Relaxed crystal structures

Bi2SeCl (R-3m), relaxed in r2SCAN+rVV10:
{"group": "R-3m", "cell": {"a": 4.219, "c": 48.529}, "sites": [["Bi", "6c", 0, 0, 0.3153], ["Bi", "6c", 0, 0, 0.4389], ["Se", "6c", 0, 0, 0.0743], ["Cl", "6c", 0, 0, 0.1944]]}

Bi2O2SeCl (P4/nmm), relaxed in r2SCAN+rVV10:
{"group": "P4/nmm", "origin": 1, "cell": {"a": 4.026, "c": 14.314}, "sites": [["Se", "2a", 0, 0, 0], ["Bi", "2c", 0, 0.5, 0.1701], ["O", "4f", 0, 0, 0.2528], ["Bi", "2c", 0, 0.5, 0.662], ["Cl", "2c", 0, 0.5, 0.4266]]}

Bi5Se8 (R-3m), relaxed in r2SCAN+rVV10:
{"group": "R-3m", "cell": {"a": 4.105, "c": 77.044}, "sites": [["Bi", "3a", 0, 0, 0], ["Se", "6c", 0, 0, 0.6884], ["Se", "6c", 0, 0, 0.3902], ["Bi", "6c", 0, 0, 0.0773], ["Se", "6c", 0, 0, 0.7694], ["Bi", "6c", 0, 0, 0.4613], ["Se", "6c", 0, 0, 0.1485]]}

Bi5Te4Se2Cl2 (R-3m), relaxed in r2SCAN+rVV10:
{"group": "R-3m", "cell": {"a": 4.372, "c": 76.477}, "sites": [["Bi", "3a", 0, 0, 0], ["Se", "6c", 0, 0, 0.6874], ["Bi", "6c", 0, 0, 0.3789], ["Te", "6c", 0, 0, 0.0674], ["Te", "6c", 0, 0, 0.7743], ["Bi", "6c", 0, 0, 0.4633], ["Cl", "6c", 0, 0, 0.1498]]}

Bi7Te8Se2Cl2 (R-3m), relaxed in r2SCAN+rVV10:
{"group": "R-3m", "cell": {"a": 4.27, "c": 119.828}, "sites": [["Bi", "3a", 0, 0, 0], ["Te", "6c", 0, 0, 0.6825], ["Te", "6c", 0, 0, 0.3737], ["Bi", "6c", 0, 0, 0.0552], ["Se", "6c", 0, 0, 0.7375], ["Bi", "6c", 0, 0, 0.4197], ["Te", "6c", 0, 0, 0.1012], ["Te", "6c", 0, 0, 0.7943], ["Bi", "6c", 0, 0, 0.4756], ["Cl", "6c", 0, 0, 0.1556]]}

Bi11Te10Se4Cl6 (R-3m), relaxed in r2SCAN+rVV10:
{"group": "R-3m", "cell": {"a": 4.238, "c": 194.762}, "sites": [["Bi", "3a", 0, 0, 0], ["Te", "6c", 0, 0, 0.6765], ["Te", "6c", 0, 0, 0.3584], ["Bi", "6c", 0, 0, 0.0343], ["Se", "6c", 0, 0, 0.7107], ["Bi", "6c", 0, 0, 0.387], ["Te", "6c", 0, 0, 0.0628], ["Te", "6c", 0, 0, 0.7459], ["Bi", "6c", 0, 0, 0.4216], ["Cl", "6c", 0, 0, 0.0966], ["Te", "6c", 0, 0, 0.7787], ["Bi", "6c", 0, 0, 0.4544], ["Cl", "6c", 0, 0, 0.1295], ["Se", "6c", 0, 0, 0.8104], ["Bi", "6c", 0, 0, 0.4847], ["Cl", "6c", 0, 0, 0.1597]]}

Bi13Te12Se4Cl8 (R-3m), relaxed in r2SCAN+rVV10:
{"group": "R-3m", "cell": {"a": 4.241, "c": 232.737}, "sites": [["Bi", "3a", 0, 0, 0], ["Te", "6c", 0, 0, 0.6749], ["Te", "6c", 0, 0, 0.3543], ["Bi", "6c", 0, 0, 0.0287], ["Se", "6c", 0, 0, 0.7035], ["Bi", "6c", 0, 0, 0.3782], ["Te", "6c", 0, 0, 0.0525], ["Te", "6c", 0, 0, 0.7328], ["Bi", "6c", 0, 0, 0.4071], ["Cl", "6c", 0, 0, 0.0808], ["Te", "6c", 0, 0, 0.7603], ["Bi", "6c", 0, 0, 0.4345], ["Cl", "6c", 0, 0, 0.1082], ["Te", "6c", 0, 0, 0.7877], ["Bi", "6c", 0, 0, 0.4619], ["Cl", "6c", 0, 0, 0.1356], ["Se", "6c", 0, 0, 0.8142], ["Bi", "6c", 0, 0, 0.4872], ["Cl", "6c", 0, 0, 0.1609]]}

Bi13Te12Se4Cl8 (R-3m), relaxed in rev-vdW-DF2:
{"group": "R-3m", "cell": {"a": 4.259, "c": 229.887}, "sites": [["Bi", "3a", 0, 0, 0], ["Te", "6c", 0, 0, 0.6751], ["Te", "6c", 0, 0, 0.3537], ["Bi", "6c", 0, 0, 0.0283], ["Se", "6c", 0, 0, 0.7034], ["Bi", "6c", 0, 0, 0.3781], ["Te", "6c", 0, 0, 0.0527], ["Te", "6c", 0, 0, 0.7323], ["Bi", "6c", 0, 0, 0.4067], ["Cl", "6c", 0, 0, 0.0806], ["Te", "6c", 0, 0, 0.7599], ["Bi", "6c", 0, 0, 0.4343], ["Cl", "6c", 0, 0, 0.1082], ["Te", "6c", 0, 0, 0.7874], ["Bi", "6c", 0, 0, 0.4618], ["Cl", "6c", 0, 0, 0.1356], ["Se", "6c", 0, 0, 0.8139], ["Bi", "6c", 0, 0, 0.4871], ["Cl", "6c", 0, 0, 0.1609]]}
